Relaxed point defects in SbAs3In4 (P21/m)

Each is one defect in a periodic cell, named by the atoms that it adds and removes. Nearby atoms may have rearranged, and its site needn't be the most stable one. Unless it was free, the lattice is the bulk crystal's, which may come from another functional.

One interstitial In atom (As18In25Sb6, charge +2, atomic moments summing to 0.6 μB), loosely relaxed in r2SCAN+rVV10:
49
Lattice="7.2755 0 7.5444 7.1074 -8.7788 0.0034 6.9393 8.7788 -7.5377" pbc="T T T"
In 10.587 4.642 -6.575
As 8.556 6.575 -6.507
In 13.334 2.249 -5.86
In 5.83 6.821 -5.843
In 7.911 4.498 -4.878
As 5.126 4.465 -4.672
As 12.471 4.485 -4.719
As 12.199 0.21 -4.63
As 8.908 -4.488 -2.823
As 8.806 -0.066 -2.81
As 15.999 -0.032 -2.761
As 8.725 4.313 -2.459
In 11.341 4.242 -2.346
In 11.448 -4.534 -2.081
In 11.33 0.047 -2.058
In 18.55 0.097 -2.082
In 4.231 0.024 -2.033
In 14.913 2.18 -1.867
In 7.701 2.002 -1.653
In 8.046 -2.314 -1.645
In 15.017 -2.132 -1.518
As 12.384 2.208 -1.07
Sb 12.294 6.48 -0.967
Sb 5.33 -2.247 -0.822
Sb 12.309 -2.213 -0.764
As 5.191 2.12 -0.815
Sb 9.076 -6.603 0.823
As 9.005 -2.16 0.901
Sb 8.944 2.178 0.939
Sb 15.945 2.37 0.856
As 16.019 -2.024 1.002
In 13.04 2.215 1.511
In 6.222 2.229 1.735
In 13.503 -2.063 1.882
In 6.542 -2.026 1.851
In 9.908 -4.276 2.15
In 9.756 4.559 2.145
In 2.755 -0.131 2.211
In 9.933 -0.103 2.214
In 16.937 0.12 2.202
As 12.475 -4.311 2.81
As 5.31 0.041 2.884
As 12.457 0.091 2.955
As 9.115 -4.437 4.715
As 8.997 -0.147 4.753
In 11.703 -4.543 5.325
In 15.139 -6.695 5.745
In 8.094 -2.337 5.923
As 12.653 -6.607 6.648

One interstitial Sb atom (As18In24Sb7, charge +1), relaxed in r2SCAN+rVV10:
49
Lattice="7.2755 0 7.5444 7.1074 -8.7788 0.0034 6.9393 8.7788 -7.5377" pbc="T T T"
As 8.461 6.977 -6.94
In 9.653 4.745 -6.432
In 13.24 2.385 -5.892
In 6.098 6.75 -5.77
As 12.309 0.189 -4.673
As 13.142 4.44 -4.2
Sb 10.83 5.626 -4.115
As 15.906 -0.046 -2.975
As 8.882 -0.125 -2.887
As 8.766 4.317 -2.92
In 11.419 -4.544 -2.17
In 18.429 0.075 -2.155
In 4.235 -0.051 -2.075
In 11.415 0.027 -2.127
In 14.912 2.177 -1.97
In 7.759 1.983 -1.851
In 15.039 -2.226 -1.693
In 7.971 -2.291 -1.642
In 10.801 4.069 -1.21
As 5.266 2.111 -0.958
As 12.464 2.089 -0.9
Sb 12.344 -2.268 -0.837
Sb 12.187 6.515 -0.82
Sb 5.263 -2.303 -0.722
Sb 16.003 2.192 0.699
Sb 9.017 -6.479 0.778
As 9.115 -2.065 0.83
Sb 8.981 2.323 0.781
As 16.014 -2.047 0.889
In 6.215 2.285 1.605
In 13.332 2.301 1.668
In 13.513 -2.04 1.804
In 6.665 -2.121 1.855
In 2.84 -0.014 2.022
In 9.993 -4.208 2.088
In 17.076 0.023 2.112
In 10.012 0.061 2.083
In 9.834 4.643 2.194
As 12.54 -4.289 2.825
As 5.393 0.054 2.821
As 12.42 4.5 2.82
As 12.513 0.115 2.936
As 9.001 -0.116 4.57
As 16.131 -4.472 4.714
As 9.179 -4.431 4.667
In 11.733 -4.565 5.366
In 7.9 -2.311 5.625
In 15.142 -6.728 5.701
As 12.644 -6.676 6.613

One interstitial Sb atom (As18In24Sb7, charge +3), relaxed in r2SCAN+rVV10:
49
Lattice="7.2755 0 7.5444 7.1074 -8.7788 0.0034 6.9393 8.7788 -7.5377" pbc="T T T"
Sb 10.552 4.506 -6.865
As 8.697 6.524 -6.549
In 13.36 2.201 -5.899
In 5.883 6.69 -5.924
In 7.97 4.425 -4.895
As 12.286 4.407 -4.831
As 12.367 0.095 -4.669
As 8.999 -4.441 -2.832
As 8.966 0.005 -2.819
As 16.084 0.004 -2.805
As 8.725 4.363 -2.453
In 11.315 4.288 -2.344
In 11.532 -4.481 -2.083
In 4.314 0.108 -2.111
In 11.483 0.111 -2.081
In 18.628 0.137 -2.122
In 15.078 2.248 -1.891
In 8.191 -2.229 -1.678
In 7.751 2.021 -1.692
In 15.055 -2.051 -1.552
As 12.529 2.294 -1.148
Sb 12.44 6.511 -1.074
Sb 5.47 -2.143 -0.94
Sb 12.366 -2.162 -0.775
As 5.264 2.156 -0.841
Sb 9.108 -6.634 0.835
Sb 9.073 2.131 0.846
As 9.004 -2.254 0.916
As 16.142 -2.085 0.94
Sb 15.922 2.196 0.899
In 13.003 2.164 1.462
In 6.367 2.139 1.67
In 6.522 -2.141 1.796
In 13.637 -2.078 1.82
In 10.023 -4.331 2.13
In 9.962 -0.18 2.147
In 9.778 4.49 2.132
In 2.871 -0.15 2.181
In 17.094 -0.007 2.203
As 12.619 -4.357 2.649
As 5.415 -0.009 2.849
As 12.46 4.401 2.849
As 12.488 0.031 2.868
As 9.33 -4.39 4.73
As 9.081 -0.079 4.694
In 11.981 -4.466 5.17
In 15.245 -6.647 5.736
In 8.248 -2.28 5.848
As 12.738 -6.562 6.587

One interstitial Sb atom (As18In24Sb7, charge -1), relaxed in r2SCAN+rVV10:
49
Lattice="7.2755 0 7.5444 7.1074 -8.7788 0.0034 6.9393 8.7788 -7.5377" pbc="T T T"
As 8.69 6.66 -6.68
In 13.249 2.224 -5.844
In 6.192 6.581 -5.771
In 9.661 4.531 -5.528
As 12.185 4.377 -4.778
As 12.347 0.014 -4.652
Sb 7.883 0.296 -3.711
As 8.898 4.579 -2.959
As 16.019 0.054 -2.875
In 18.568 0.129 -2.167
In 11.401 4.283 -2.215
In 11.385 -4.437 -2.149
In 11.572 -0.031 -2.08
In 7.523 2.524 -2.062
In 14.924 2.231 -1.91
In 7.955 -2.57 -1.593
In 15.205 -2.115 -1.632
As 9.058 -0.256 -1.477
As 12.444 2.207 -1.034
Sb 5.252 -2.127 -0.897
As 5.104 2.177 -0.946
Sb 12.331 6.564 -0.887
Sb 12.548 -2.292 -0.806
Sb 8.866 2.33 0.589
Sb 16.026 2.259 0.701
Sb 9.01 -6.525 0.864
As 16.104 -2.106 0.925
As 8.784 -2.416 1.041
In 13.316 2.181 1.58
In 6.218 2.262 1.556
In 6.3 -2.196 1.82
In 13.593 -2.113 1.92
In 9.58 -0.076 1.882
In 17.2 0.056 1.947
In 9.936 4.478 2.013
In 2.797 -0.076 2.097
In 10.01 -4.299 2.272
As 12.113 0.008 2.557
As 5.345 0.062 2.796
As 12.465 4.378 2.823
As 12.564 -4.368 2.918
As 16.161 -4.558 4.593
As 8.97 -0.05 4.561
As 9.102 -4.384 4.75
In 11.565 0.096 5.181
In 11.641 -4.495 5.496
In 15.153 -6.686 5.75
In 8.113 -2.189 5.831
As 12.653 -6.62 6.656

One interstitial Sb atom (As18In24Sb7, charge -3), relaxed in r2SCAN+rVV10:
49
Lattice="7.2755 0 7.5444 7.1074 -8.7788 0.0034 6.9393 8.7788 -7.5377" pbc="T T T"
As 8.708 6.608 -6.585
Sb 12.414 0.409 -6.107
In 6.243 6.146 -5.66
In 9.651 4.366 -5.604
In 13.754 2.541 -4.965
As 12.147 4.619 -4.846
As 13.193 -0.767 -3.848
As 8.827 0.029 -3.089
As 8.779 4.392 -2.989
As 8.839 -4.358 -2.792
As 16.188 -0.022 -2.624
In 14.63 2.165 -2.345
In 11.341 4.393 -2.277
In 11.288 -0.043 -2.191
In 4.234 0.147 -2.162
In 11.387 -4.508 -2.086
In 18.737 0.2 -2.063
In 7.876 2.19 -1.891
In 14.975 -2.213 -1.764
In 7.979 -2.095 -1.752
As 12.214 2.165 -1.096
Sb 5.269 -2.157 -0.99
As 5.368 2.175 -0.99
Sb 12.391 6.524 -0.803
Sb 12.305 -2.243 -0.736
Sb 15.772 2.252 0.529
Sb 8.915 2.211 0.809
Sb 9.117 -6.533 0.882
As 15.988 -2.198 0.885
As 8.808 -2.13 0.877
In 13.135 2.046 1.444
In 6.189 2.221 1.59
In 6.275 -2.014 1.694
In 13.522 -2.213 1.832
In 16.924 0.081 1.855
In 9.86 -4.159 2.18
In 9.812 -0.084 2.153
In 9.795 4.493 2.166
In 2.671 -0.119 2.313
As 12.446 -4.371 2.771
As 12.38 -0.061 2.821
As 5.292 0.1 2.835
As 12.297 4.066 2.862
As 9.033 -4.247 4.743
As 8.949 0.148 4.729
In 11.587 -4.477 5.284
In 15.019 -6.474 5.919
In 8.165 -2.085 5.935
As 12.531 -6.407 6.704

One interstitial Sb atom (As18In24Sb7, charge +2, atomic moments summing to 0.6 μB), loosely relaxed in r2SCAN+rVV10:
49
Lattice="7.2755 0 7.5444 7.1074 -8.7788 0.0034 6.9393 8.7788 -7.5377" pbc="T T T"
Sb 10.57 4.417 -6.824
As 8.684 6.483 -6.527
In 13.395 2.186 -5.893
In 5.907 6.714 -5.935
In 7.971 4.405 -4.894
As 12.321 4.389 -4.826
As 12.359 0.1 -4.668
As 8.975 -4.428 -2.835
As 8.966 0.023 -2.817
As 16.087 0.023 -2.806
As 8.746 4.388 -2.461
In 11.337 4.3 -2.348
In 11.526 -4.45 -2.132
In 4.318 0.102 -2.106
In 18.637 0.148 -2.135
In 11.48 0.157 -2.091
In 15.084 2.259 -1.872
In 8.174 -2.207 -1.688
In 7.76 2.056 -1.697
In 15.064 -2.039 -1.549
As 12.535 2.319 -1.143
Sb 12.436 6.529 -1.081
Sb 5.464 -2.148 -0.939
As 5.251 2.183 -0.878
Sb 12.359 -2.133 -0.795
Sb 9.143 -6.654 0.821
As 9.026 -2.271 0.897
Sb 9.066 2.098 0.873
Sb 15.905 2.205 0.911
As 16.14 -2.07 0.954
In 12.999 2.145 1.473
In 6.338 2.121 1.641
In 6.533 -2.163 1.78
In 13.628 -2.1 1.822
In 10.026 -4.344 2.131
In 9.783 4.487 2.122
In 2.865 -0.193 2.176
In 9.957 -0.211 2.178
In 17.087 0.022 2.202
As 12.621 -4.385 2.663
As 5.418 -0.027 2.837
As 12.436 4.416 2.806
As 12.49 0.009 2.891
As 9.317 -4.382 4.725
As 9.077 -0.078 4.725
In 11.96 -4.44 5.186
In 15.231 -6.638 5.742
In 8.244 -2.286 5.881
As 12.722 -6.545 6.589

One interstitial Sb atom (As18In24Sb7, charge +4, atomic moments summing to 0.5 μB), loosely relaxed in r2SCAN+rVV10:
49
Lattice="7.2755 0 7.5444 7.1074 -8.7788 0.0034 6.9393 8.7788 -7.5377" pbc="T T T"
Sb 10.621 4.577 -6.79
As 8.727 6.521 -6.551
In 13.398 2.206 -5.9
In 5.832 6.728 -5.912
In 7.935 4.462 -4.889
As 12.397 4.461 -4.812
As 5.173 4.435 -4.666
As 12.359 0.135 -4.642
As 8.982 -4.498 -2.848
As 8.908 -0.065 -2.825
As 16.089 -0.029 -2.803
As 8.759 4.321 -2.47
In 11.357 4.271 -2.349
In 11.509 -4.527 -2.059
In 4.271 0.07 -2.131
In 11.434 0.063 -2.065
In 18.622 0.112 -2.1
In 15.065 2.199 -1.899
In 8.167 -2.324 -1.67
In 7.738 1.99 -1.715
In 15.066 -2.101 -1.569
As 12.518 2.244 -1.147
Sb 12.469 6.499 -1.065
Sb 5.403 -2.205 -0.886
Sb 12.375 -2.198 -0.775
As 5.248 2.1 -0.835
Sb 9.135 -6.635 0.803
Sb 9.068 2.172 0.847
As 9.038 -2.221 0.888
As 16.166 -2.022 0.932
Sb 15.997 2.304 0.868
In 12.997 2.234 1.452
In 6.361 2.176 1.684
In 6.585 -2.044 1.826
In 13.664 -2.044 1.83
In 10.021 -4.319 2.094
In 9.998 -0.136 2.113
In 9.778 4.548 2.124
In 2.864 -0.145 2.182
In 17.083 0.078 2.209
As 12.611 -4.317 2.66
As 5.403 0.036 2.865
As 12.523 0.082 2.868
As 9.05 -0.121 4.649
As 9.269 -4.433 4.68
In 11.894 -4.547 5.161
In 15.22 -6.7 5.718
In 8.266 -2.317 5.855
As 12.73 -6.584 6.604

One interstitial Sb atom (As18In24Sb7, charge -2, atomic moments summing to 0.5 μB), relaxed in r2SCAN+rVV10:
49
Lattice="7.2755 0 7.5444 7.1074 -8.7788 0.0034 6.9393 8.7788 -7.5377" pbc="T T T"
As 8.758 6.589 -6.611
Sb 12.401 0.399 -6.05
In 6.313 6.134 -5.615
In 9.688 4.375 -5.55
In 13.712 2.623 -5.063
As 12.17 4.693 -4.734
As 13.188 -0.779 -3.818
As 8.813 0.018 -3.077
As 8.782 4.408 -2.962
As 8.844 -4.376 -2.818
As 16.194 -0.007 -2.672
In 14.71 2.172 -2.254
In 11.263 -0.076 -2.17
In 4.233 0.132 -2.168
In 11.321 4.41 -2.18
In 11.392 -4.517 -2.11
In 18.734 0.222 -2.055
In 7.854 2.192 -1.895
In 7.928 -2.133 -1.784
In 14.965 -2.181 -1.75
As 12.249 2.144 -1.142
Sb 5.223 -2.183 -0.978
As 5.347 2.167 -0.985
Sb 12.296 -2.264 -0.72
Sb 12.361 6.564 -0.729
Sb 15.799 2.269 0.571
As 8.816 -2.121 0.83
Sb 8.919 2.219 0.793
Sb 9.104 -6.532 0.853
As 15.973 -2.19 0.885
In 13.138 2.046 1.426
In 6.198 2.234 1.588
In 6.3 -2.001 1.681
In 13.515 -2.202 1.849
In 16.909 0.062 1.873
In 9.898 -4.156 2.093
In 9.799 -0.083 2.14
In 9.804 4.502 2.146
In 2.712 -0.108 2.269
As 12.447 -4.366 2.786
As 12.365 -0.051 2.81
As 5.319 0.111 2.843
As 12.304 4.067 2.844
As 8.989 -4.265 4.648
As 8.946 0.091 4.718
In 11.542 -4.513 5.281
In 15.016 -6.505 5.856
In 8.119 -2.131 5.932
As 12.548 -6.394 6.73

One interstitial As atom (As19In24Sb6, charge +1), loosely relaxed in r2SCAN+rVV10:
49
Lattice="7.2755 0 7.5444 7.1074 -8.7788 0.0034 6.9393 8.7788 -7.5377" pbc="T T T"
As 8.257 6.844 -6.701
In 13.365 2.249 -5.889
In 5.816 6.79 -5.772
In 9.028 4.555 -5.7
As 12.118 0.232 -4.672
As 13.007 4.578 -4.577
As 8.807 4.309 -3.043
As 16.044 -0.108 -2.918
As 8.825 -4.472 -2.783
As 8.792 -0.165 -2.792
In 11.367 4.206 -2.43
In 11.393 -4.556 -2.123
In 11.346 0.032 -2.106
In 18.555 0.078 -2.092
In 4.221 0.007 -2.017
In 14.855 2.054 -1.98
In 7.791 2.107 -1.91
In 15.138 -2.287 -1.71
In 8.005 -2.331 -1.46
As 12.357 2.193 -1.044
Sb 12.417 -2.248 -0.886
As 5.316 2.137 -0.911
Sb 12.182 6.434 -0.928
Sb 5.214 -2.358 -0.767
Sb 15.897 2.117 0.697
Sb 9.022 2.298 0.725
Sb 9.139 -6.675 0.814
As 9.235 -2.112 0.911
As 15.968 -2.143 0.912
In 13.213 2.32 1.567
In 6.351 2.406 1.642
As 4.378 -2.952 1.725
In 13.45 -2.047 1.796
In 10.003 -4.346 2.12
In 2.96 -0.291 2.105
In 10.064 0.104 2.12
In 16.866 -0.033 2.18
In 9.816 4.556 2.185
In 7.079 -1.73 2.384
As 12.527 -4.267 2.91
As 5.464 0.28 2.9
As 12.374 4.483 2.857
As 12.541 0.141 2.978
As 8.98 -0.141 4.632
As 9.064 -4.503 4.666
In 11.586 -4.618 5.418
In 15.113 -6.724 5.751
In 7.982 -2.36 5.824
As 12.632 -6.642 6.7

One interstitial As atom (As19In24Sb6, charge +3), loosely relaxed in r2SCAN+rVV10:
49
Lattice="7.2755 0 7.5444 7.1074 -8.7788 0.0034 6.9393 8.7788 -7.5377" pbc="T T T"
As 8.827 6.579 -6.61
In 13.244 2.267 -5.957
In 6.334 6.614 -5.757
In 9.821 4.508 -5.351
As 12.155 0.03 -4.903
As 12.365 4.401 -4.687
As 5.277 4.457 -4.678
As 16.195 -0.017 -2.863
As 8.95 -4.368 -2.832
As 8.989 4.369 -2.803
As 8.761 -0.009 -2.432
In 11.36 0.082 -2.323
In 18.776 0.098 -2.265
In 11.458 -4.506 -2.094
In 11.537 4.246 -2.137
In 4.393 0.075 -2.045
In 15.096 2.104 -1.808
In 15.293 -2.167 -1.7
In 7.792 2.324 -1.69
In 7.933 -2.356 -1.518
Sb 12.545 -2.153 -1.113
As 12.539 2.084 -1.103
Sb 12.479 6.556 -0.894
Sb 5.236 -2.249 -0.753
As 5.302 2.217 -0.849
Sb 9.007 -6.612 0.818
As 17.83 -0.127 0.795
Sb 16.145 2.141 0.924
Sb 9.089 2.388 0.875
As 9.001 -2.207 0.973
As 16.057 -1.988 0.971
In 13.149 2.309 1.477
In 13.057 -2.159 1.62
In 6.371 2.301 1.669
In 6.497 -2.186 1.866
In 2.926 -0.091 2.088
In 9.787 -0.015 2.148
In 9.92 -4.358 2.157
In 9.996 4.679 2.199
In 15.255 -0.006 2.676
As 5.484 0.064 2.74
As 12.482 -4.352 2.86
As 12.453 0.109 2.881
As 9.084 -4.444 4.717
As 9.144 -0.034 4.726
In 11.617 -4.486 5.426
In 15.224 -6.592 5.687
In 8.266 -2.24 5.891
As 12.724 -6.571 6.536

One interstitial As atom (As19In24Sb6, charge -1), loosely relaxed in r2SCAN+rVV10:
49
Lattice="7.2755 0 7.5444 7.1074 -8.7788 0.0034 6.9393 8.7788 -7.5377" pbc="T T T"
As 8.846 6.598 -6.824
In 13.195 2.23 -5.917
In 9.72 4.507 -5.423
In 6.776 6.721 -5.124
As 12.292 0.026 -4.762
As 12.26 4.385 -4.682
As 5.285 4.499 -4.738
As 8.836 7.181 -3.389
As 16.284 0.823 -3.288
As 9.005 -0.217 -2.865
As 8.818 4.064 -2.859
In 11.533 -4.597 -2.201
In 11.572 0.041 -2.18
In 18.562 0.059 -2.187
In 4.234 0.035 -2.138
In 11.348 4.395 -2.106
In 7.847 1.877 -1.853
In 14.777 2.308 -1.786
In 8.032 -2.352 -1.699
In 14.893 -2.707 -1.374
Sb 5.31 -2.251 -0.913
As 5.354 2.076 -0.938
As 12.3 2.213 -0.883
Sb 12.183 -2.306 -0.712
Sb 12.223 6.622 -0.634
Sb 8.948 -6.536 0.708
Sb 16.044 2.188 0.818
Sb 9.01 2.251 0.795
As 8.894 -2.216 0.902
As 15.896 -2.236 1.047
In 6.305 2.243 1.633
In 13.346 2.232 1.664
In 6.388 -2.238 1.765
In 3.073 -0.036 1.756
In 13.394 -2.194 1.937
In 9.82 -0.074 2.116
In 17.018 -0.12 2.084
In 9.988 4.521 2.142
In 9.851 -4.317 2.151
As 5.493 0.003 2.794
As 12.37 0.056 2.848
As 12.39 -4.438 2.888
As 16.241 -4.496 4.659
As 8.952 -4.302 4.7
As 8.964 -0.033 4.666
In 11.488 -4.52 5.442
In 15.064 -6.589 5.652
In 7.946 -2.17 5.873
As 12.595 -6.589 6.594

One interstitial As atom (As19In24Sb6, charge -3), loosely relaxed in r2SCAN+rVV10:
49
Lattice="7.2755 0 7.5444 7.1074 -8.7788 0.0034 6.9393 8.7788 -7.5377" pbc="T T T"
As 8.688 6.637 -6.588
As 12.318 0.285 -5.981
In 6.221 6.228 -5.662
In 9.592 4.377 -5.599
In 13.572 2.432 -5.199
As 12.103 4.598 -4.863
As 13.15 -0.655 -3.871
As 8.828 0.029 -3.076
As 8.765 4.418 -2.966
As 8.86 -4.35 -2.804
As 16.19 0.03 -2.611
In 14.528 2.157 -2.537
In 11.338 4.405 -2.293
In 11.278 -0.003 -2.152
In 4.264 0.127 -2.18
In 11.409 -4.509 -2.11
In 18.741 0.235 -1.996
In 7.874 2.197 -1.878
In 15.027 -2.181 -1.707
In 7.998 -2.105 -1.728
As 12.241 2.205 -1.092
Sb 5.277 -2.167 -0.988
As 5.359 2.168 -0.981
Sb 12.321 -2.237 -0.763
Sb 12.377 6.528 -0.817
Sb 15.824 2.251 0.471
Sb 8.899 2.212 0.817
Sb 9.116 -6.547 0.895
As 8.803 -2.152 0.901
As 16.004 -2.164 0.926
In 13.188 2.07 1.436
In 6.175 2.216 1.607
In 6.262 -2.027 1.702
In 13.512 -2.216 1.822
In 16.971 0.134 1.879
In 9.821 -0.091 2.136
In 9.833 -4.185 2.22
In 9.817 4.498 2.152
In 2.699 -0.122 2.332
As 12.435 -4.373 2.78
As 12.39 -0.043 2.795
As 12.329 4.1 2.843
As 5.313 0.092 2.879
As 8.977 0.098 4.721
As 9.053 -4.325 4.778
In 11.634 -4.532 5.317
In 15.078 -6.497 5.884
In 8.151 -2.13 5.919
As 12.622 -6.405 6.786

One interstitial As atom (As19In24Sb6, charge +2, atomic moments summing to 0.6 μB), loosely relaxed in r2SCAN+rVV10:
49
Lattice="7.2755 0 7.5444 7.1074 -8.7788 0.0034 6.9393 8.7788 -7.5377" pbc="T T T"
As 8.869 6.577 -6.642
In 13.258 2.24 -5.944
In 6.37 6.617 -5.756
In 9.819 4.491 -5.37
As 12.171 0.012 -4.904
As 12.369 4.393 -4.713
As 5.259 4.484 -4.667
As 16.182 -0.023 -2.86
As 8.941 -4.37 -2.821
As 8.988 4.383 -2.816
As 8.781 -0.016 -2.409
In 11.378 0.083 -2.335
In 18.758 0.079 -2.229
In 11.543 4.259 -2.166
In 11.456 -4.494 -2.096
In 4.404 0.091 -2.115
In 15.072 2.098 -1.806
In 15.263 -2.17 -1.689
In 7.818 2.325 -1.691
In 7.934 -2.351 -1.502
Sb 12.518 -2.148 -1.087
As 12.515 2.094 -1.122
As 5.314 2.214 -0.876
Sb 12.488 6.543 -0.887
Sb 5.222 -2.224 -0.773
Sb 9.023 -6.61 0.816
As 17.817 -0.1 0.825
Sb 16.08 2.15 0.936
Sb 9.068 2.405 0.896
As 8.991 -2.224 0.992
As 16.017 -1.981 0.984
In 13.134 2.354 1.463
In 13.135 -2.189 1.636
In 6.344 2.287 1.665
In 6.479 -2.183 1.849
In 2.93 -0.095 2.092
In 9.803 -0.017 2.125
In 9.928 -4.364 2.184
In 9.986 4.708 2.209
In 15.285 0.02 2.698
As 5.481 0.057 2.766
As 12.457 0.11 2.822
As 12.489 -4.369 2.88
As 9.106 -4.46 4.738
As 9.14 -0.038 4.708
In 11.639 -4.5 5.443
In 15.22 -6.603 5.685
In 8.257 -2.247 5.874
As 12.727 -6.589 6.549

One interstitial As atom (As19In24Sb6, charge -2, atomic moments summing to 0.5 μB), loosely relaxed in r2SCAN+rVV10:
49
Lattice="7.2755 0 7.5444 7.1074 -8.7788 0.0034 6.9393 8.7788 -7.5377" pbc="T T T"
As 8.782 6.62 -6.603
As 12.24 0.279 -5.97
In 6.355 6.262 -5.55
In 9.649 4.372 -5.548
In 13.427 2.498 -5.41
As 12.138 4.654 -4.737
As 13.158 -0.534 -3.865
As 8.803 0.023 -3.062
As 8.762 4.429 -2.95
As 8.879 -4.372 -2.82
As 16.229 0.021 -2.647
In 14.624 2.142 -2.379
In 4.26 0.112 -2.184
In 11.307 4.426 -2.173
In 11.425 -4.514 -2.116
In 11.244 -0.027 -2.138
In 18.771 0.201 -1.976
In 7.843 2.205 -1.877
In 7.944 -2.146 -1.77
In 15.021 -2.151 -1.705
As 12.241 2.182 -1.109
Sb 5.23 -2.203 -0.985
As 5.333 2.156 -0.964
Sb 12.324 -2.236 -0.771
Sb 12.373 6.542 -0.695
Sb 15.834 2.269 0.516
As 8.82 -2.151 0.84
Sb 8.941 2.221 0.798
Sb 9.035 -6.576 0.9
As 15.971 -2.181 0.924
In 13.182 2.094 1.439
In 6.218 2.22 1.608
In 6.298 -2.037 1.681
In 13.486 -2.202 1.826
In 16.902 0.091 1.893
In 9.859 -4.203 2.113
In 9.81 -0.101 2.127
In 9.843 4.506 2.147
In 2.778 -0.112 2.301
As 12.425 -4.377 2.767
As 12.377 -0.026 2.789
As 12.358 4.141 2.848
As 5.373 0.087 2.894
As 8.989 -4.323 4.667
As 8.971 0.049 4.708
In 11.558 -4.545 5.28
In 15.083 -6.526 5.822
In 8.124 -2.167 5.937
As 12.623 -6.383 6.737

In in place of one Sb atom (As18In25Sb5, charge +2, atomic moments summing to 1.1 μB), loosely relaxed in r2SCAN+rVV10:
48
Lattice="7.2755 0 7.5444 7.1074 -8.7788 0.0034 6.9393 8.7788 -7.5377" pbc="T T T"
As 8.699 6.623 -6.673
In 12.37 2.231 -5.957
In 6.208 6.644 -5.771
In 9.657 4.583 -5.338
As 5.227 4.438 -4.698
As 12.247 -0.002 -4.636
As 12.242 4.46 -4.637
As 8.917 -4.405 -2.857
As 15.995 -0.021 -2.883
As 8.831 -0.031 -2.803
As 8.822 4.366 -2.798
In 4.389 0.067 -2.15
In 11.486 -4.451 -2.149
In 11.374 0.113 -2.061
In 18.527 0.051 -2.133
In 11.37 4.256 -2.074
In 7.826 2.157 -1.754
In 14.964 2.156 -1.811
In 7.968 -2.26 -1.654
In 15.048 -2.187 -1.665
As 12.461 2.188 -0.91
Sb 12.376 6.555 -0.865
Sb 5.272 -2.221 -0.818
Sb 12.358 -2.178 -0.801
As 5.236 2.195 -0.844
In 9.65 -6.573 0.468
As 8.92 -2.198 0.917
As 16.023 -2.193 0.899
Sb 9.019 2.199 0.85
Sb 16.123 2.227 0.854
In 6.332 2.23 1.712
In 13.378 2.243 1.665
In 6.422 -2.163 1.815
In 13.539 -2.165 1.84
In 9.988 -4.246 2.142
In 2.873 -0.143 2.121
In 9.971 -0.11 2.12
In 9.965 4.506 2.11
In 16.952 -0.135 2.192
As 12.507 0.042 2.848
As 12.53 -4.361 2.888
As 5.416 0.024 2.87
As 9.065 -4.448 4.655
As 9.099 -0.065 4.683
In 11.601 -4.477 5.413
In 15.194 -6.631 5.66
In 8.135 -2.253 5.815
As 12.695 -6.61 6.508

In in place of one Sb atom (As18In25Sb5, charge +4), relaxed in r2SCAN+rVV10:
48
Lattice="7.2755 0 7.5444 7.1074 -8.7788 0.0034 6.9393 8.7788 -7.5377" pbc="T T T"
As 8.693 6.658 -6.702
In 12.511 2.263 -5.881
In 6.218 6.688 -5.735
In 9.655 4.582 -5.359
As 5.242 4.444 -4.72
As 12.234 0.019 -4.621
As 12.23 4.491 -4.604
As 8.841 -0.107 -2.814
As 15.895 -0.029 -2.849
As 8.823 4.384 -2.815
As 8.966 -4.504 -2.695
In 11.664 -4.428 -2.183
In 4.549 0.041 -2.185
In 11.371 0.106 -2.052
In 18.396 0.035 -2.044
In 11.352 4.262 -2.048
In 7.936 2.127 -1.809
In 14.876 2.162 -1.768
In 7.93 -2.302 -1.652
In 15.018 -2.235 -1.605
As 5.346 2.19 -0.879
As 12.39 2.185 -0.863
Sb 5.247 -2.237 -0.768
Sb 12.325 6.556 -0.81
Sb 12.325 -2.166 -0.739
In 9.722 -6.581 -0.177
Sb 16.115 2.234 0.844
As 8.884 -2.2 0.947
Sb 9.051 2.187 0.851
As 16.004 -2.222 0.965
In 6.337 2.216 1.653
In 13.401 2.238 1.673
In 13.522 -2.23 1.887
In 6.395 -2.136 1.873
In 2.884 -0.269 2.247
In 9.956 -0.103 2.199
In 16.944 -0.119 2.178
In 9.96 4.48 2.186
In 9.977 -4.135 2.252
As 12.512 0.02 2.824
As 12.486 -4.438 2.935
As 5.396 0.076 2.934
As 8.952 -4.426 4.67
As 9.136 0.043 4.84
In 14.718 -6.619 5.151
In 11.459 -4.451 5.479
In 8.047 -2.181 5.794
As 12.524 -6.595 6.579

In in place of one Sb atom (As18In25Sb5, charge +6), relaxed in r2SCAN+rVV10:
48
Lattice="7.2755 0 7.5444 7.1074 -8.7788 0.0034 6.9393 8.7788 -7.5377" pbc="T T T"
In 12.546 2.266 -5.945
In 5.649 6.613 -5.815
In 9.666 4.537 -5.369
As 5.27 4.324 -4.691
As 12.31 0.055 -4.604
As 12.239 4.427 -4.584
As 8.807 -0.04 -2.854
As 15.789 -0.004 -2.881
As 8.817 4.442 -2.831
As 8.992 -4.578 -2.598
In 11.765 -4.428 -2.145
In 4.643 0.057 -2.136
In 18.277 0.065 -2.056
In 11.361 0.158 -2.065
In 11.324 4.26 -2.037
In 7.968 2.203 -1.763
In 14.818 2.225 -1.8
In 14.995 -2.213 -1.581
In 8.72 -2.234 -1.468
Sb 12.436 6.596 -0.996
As 5.413 2.199 -0.833
As 12.346 2.203 -0.82
Sb 12.287 -2.126 -0.7
Sb 4.73 -2.236 -0.523
In 9.648 -6.525 -0.32
As 2.306 -2.117 0.542
Sb 16.12 2.212 0.799
Sb 9.118 2.152 0.868
As 16.033 -2.267 0.984
As 8.842 -2.221 1.144
In 13.434 2.121 1.675
In 6.396 2.155 1.678
In 13.558 -2.293 1.917
In 6.309 -2.167 1.892
In 9.981 -4.357 2.143
In 16.979 -0.122 2.143
In 2.822 -0.147 2.226
In 9.994 -0.089 2.297
In 9.952 4.422 2.259
As 12.504 -4.485 2.943
As 12.552 -0.061 2.882
As 5.369 0.066 2.959
As 8.859 -4.398 4.563
As 9.162 0.225 4.922
In 14.481 -6.592 5.009
In 11.354 -4.436 5.413
In 8.158 -2.086 5.718
As 12.379 -6.564 6.56
